Li4BaTe2I2 (P4/mmm)

Li4BaTe2I2 was derived from Li4BaSe2I2 (P4/mmm; itself a randomly generated crystal) by replacing Se by Te.

PBE: plane-wave DFT (VASP), gave the structure
HSE06@PBE: hybrid DFT (GPAW), at the PBE geometry
PET-OMat-S+D3(BJ): machine-learned potential, relaxed for itself

Computing times, on virtual CPUs of a shared server
Method | k-points | One run
PBE (VASP) | 6×6×2 | not given
HSE06@PBE (GPAW) | 3×3×1 | 38 s on 2 CPUs
PET-OMat-S+D3(BJ) | n/a | under 1 s on 1 CPU
One run is the wall time to compute the 9-atom cell from scratch, at fixed geometry with those k-points, plus any analysis of its bands, orbitals and charges, which differs between methods.

Spin-orbit coupling is left out of the properties listed below, though the crystal holds I and Te. The formation energy's elemental references include the I2 molecule.

data_Li4BaTe2I2
_symmetry_space_group_name_H-M 'P4/mmm'
_symmetry_Int_Tables_number 123
_cell_length_a 5.003
_cell_length_b 5.003
_cell_length_c 12.584
_cell_angle_alpha 90
_cell_angle_beta 90
_cell_angle_gamma 90
loop_
_atom_site_label
_atom_site_fract_x
_atom_site_fract_y
_atom_site_fract_z
Li1 0 0.5 0.149
Te1 0.5 0.5 0.229
I1 0 0 0.5
I2 0 0 0
Ba1 0.5 0.5 0.5

Ba has 4 I at 3.54 and 2 Te at 3.41 Å; Li has 2 I at 3.13 and 2 Te at 2.70 Å.

Property | Method and value
Band gap (eV) | PBE gives 1.58, HSE06@PBE gives 2.40
Formation energy (eV/atom) | PBE gives −1.227, PET-OMat-S+D3(BJ) gives −1.263
Volume per atom (Å³) | PBE gives 34.99, PET-OMat-S+D3(BJ) gives 32.79
Harmonic-mean electron mass (m_e) | PBE gives 0.597
Harmonic-mean hole mass (m_e) | PBE gives 0.71

In PBE the gap is direct; the valence edge is mainly Te p; the conduction edge is mainly Ba d.

At 0 K, PET-OMat-S+D3(BJ) finds almost no stiffness against one strain.